Relaxed surfaces of V4C3 (Cmmm)

Miller indices refer to the conventional cell with roughly a = 5.8 Å, b = 8.3 Å, c = 2.9 Å. A slab's termination, or an adsorbate's site, needn't be the most stable one. Unless it was free, the lattice is the bulk crystal's, which may come from another functional.

A (201) slab with C2 beyond the crystal's formula (32 C and 40 V atoms), relaxed in r2SCAN:
72
Lattice="8.1905 0 0 0 8.2378 0 0 0 26.845" pbc="T T F"
C 1.016 0 9.216
C 3.109 2.112 9.221
C 7.115 2.1 9.194
C 3.109 6.126 9.221
C 7.115 6.138 9.194
C 5.12 0 9.302
C 1.013 4.119 9.265
V 3.026 0 9.417
V 5.117 1.937 9.45
V 1.015 2.021 9.438
V 7.285 4.119 9.417
V 1.015 6.216 9.438
V 5.117 6.301 9.45
V 7.204 0 9.451
V 2.941 4.119 9.531
V 1.038 0 11.343
V 5.105 0 11.344
V 1.026 4.119 11.322
C 3.062 0 11.39
V 3.071 2.01 11.426
C 1.012 2.067 11.365
C 5.109 2.053 11.37
V 7.147 2.109 11.419
V 5.135 4.119 11.392
C 7.169 4.119 11.387
V 7.147 6.129 11.419
C 1.012 6.17 11.365
V 3.071 6.228 11.426
C 5.109 6.185 11.37
C 0.99 0 13.422
V 2.985 0 13.372
V 0.99 1.976 13.422
C 3.037 2.062 13.425
V 5.086 2.122 13.422
C 7.134 2.062 13.42
C 5.086 4.119 13.422
V 7.092 4.119 13.382
V 5.086 6.116 13.422
C 3.037 6.176 13.425
C 7.134 6.176 13.42
V 0.99 6.261 13.422
V 7.186 0 13.473
V 3.079 4.119 13.463
V 7.1 2.01 15.419
V 3.025 2.109 15.426
V 3.025 6.129 15.426
V 7.1 6.228 15.419
V 0.943 0 15.502
V 5.066 0 15.501
C 7.109 0 15.455
C 0.968 2.067 15.48
C 5.063 2.053 15.475
V 0.955 4.119 15.523
C 3.002 4.119 15.458
V 5.036 4.119 15.453
C 0.968 6.17 15.48
C 5.063 6.185 15.475
V 7.23 4.119 17.314
V 2.967 0 17.394
V 7.145 0 17.428
V 5.054 1.937 17.395
V 0.966 2.021 17.407
V 2.886 4.119 17.428
V 0.966 6.216 17.407
V 5.054 6.301 17.395
C 5.051 0 17.543
C 0.964 0 17.629
C 7.062 2.112 17.624
C 0.968 4.119 17.58
C 7.062 6.126 17.624
C 3.056 2.1 17.651
C 3.056 6.138 17.651

A (201) slab (15 C and 20 V atoms), relaxed in r2SCAN:
35
Lattice="5.8083 0 0 -0.0335 5.8082 0 0 0 22.8186" pbc="T T F"
C 3.631 0.72 7.177
C 0.699 3.635 7.177
C 3.611 3.632 7.265
V 2.232 2.245 7.418
V 5.007 2.246 7.435
V 2.217 5.02 7.435
V 4.998 5.027 7.519
V 3.609 3.629 9.332
V 0.729 0.733 9.363
V 3.579 0.759 9.412
C 2.164 2.177 9.382
C 5.061 2.174 9.355
V 0.738 3.583 9.412
C 2.145 5.074 9.355
C 0.698 0.702 11.409
C 3.602 0.702 11.409
V 2.107 2.119 11.37
V 5.092 2.108 11.409
C 0.682 3.606 11.409
V 2.079 5.105 11.409
V 5.064 5.094 11.449
V 3.626 0.646 13.406
V 0.625 3.63 13.406
C 5.007 5.036 13.437
V 0.668 0.672 13.456
C 5.026 2.139 13.464
V 3.563 3.583 13.486
C 2.11 5.039 13.464
V 2.173 2.186 15.3
V 4.954 2.192 15.384
V 2.164 4.967 15.384
V 4.94 4.968 15.401
C 3.573 0.684 15.641
C 0.664 3.577 15.641
C 3.56 3.581 15.554

A (201) slab with CV4 beyond the crystal's formula (34 C and 48 V atoms), relaxed in r2SCAN:
82
Lattice="8.1905 0 0 0 8.2378 0 0 0 24.8661" pbc="T T F"
C 3.077 2.076 7.187
C 7.17 2.063 7.174
C 1.071 4.16 7.24
C 7.17 6.195 7.167
C 5.084 8.221 7.202
V 3.127 0.119 7.413
V 5.14 1.964 7.432
V 1.011 2.162 7.438
V 7.284 4.111 7.425
V 0.924 6.14 7.416
V 5.231 6.253 7.415
V 7.066 0.023 7.506
V 3.025 4.019 7.618
V 1.019 4.134 9.335
C 1.024 6.187 9.337
C 5.093 6.166 9.328
V 5.099 8.226 9.307
V 1.031 0 9.38
V 3.06 2.014 9.397
C 5.116 2.048 9.361
C 1.008 2.067 9.362
V 7.155 2.118 9.414
V 5.127 4.112 9.383
C 7.166 4.116 9.391
V 7.153 6.119 9.411
C 3.057 8.233 9.374
V 3.057 6.228 9.464
C 0.987 0.004 11.42
V 2.994 0.013 11.361
V 7.177 -0.001 11.437
V 0.991 1.996 11.411
C 3.04 2.057 11.415
V 5.094 2.122 11.417
C 7.135 2.063 11.417
V 3.085 4.111 11.433
C 5.086 4.116 11.421
V 7.091 4.12 11.367
V 5.096 6.11 11.406
C 3.041 6.185 11.405
C 7.134 6.174 11.405
V 0.99 6.251 11.405
V 0.924 0.001 13.429
C 3.016 4.121 13.445
V 5.017 4.127 13.433
V 3.007 6.116 13.449
C 0.966 6.175 13.449
C 7.115 8.233 13.446
V 7.111 1.987 13.461
C 0.967 2.064 13.461
V 3.005 2.128 13.46
C 5.06 2.053 13.461
V 1.01 4.118 13.499
C 5.061 6.181 13.451
V 7.11 6.242 13.455
V 5.107 8.225 13.505
V 5.044 2.01 15.402
C 5.044 0.004 15.492
V 7.07 0 15.486
V 0.948 2.119 15.455
C 3.008 2.072 15.538
C 7.077 2.051 15.529
C 0.936 4.121 15.476
V 2.974 4.125 15.483
V 7.083 4.104 15.531
V 0.946 6.12 15.452
C 2.985 6.19 15.505
V 5.041 6.224 15.47
C 7.093 6.171 15.504
V 3.002 0.012 15.56
V 5.077 4.219 17.249
V 0.817 4.127 17.441
V 7.091 6.076 17.428
V 2.962 6.274 17.434
V 1.036 8.215 17.36
V 2.87 1.985 17.451
V 7.177 2.098 17.45
V 4.974 8.118 17.453
C 7.03 4.078 17.626
C 3.017 0.016 17.664
C 0.932 2.042 17.699
C 0.932 6.175 17.692
C 5.024 6.162 17.679
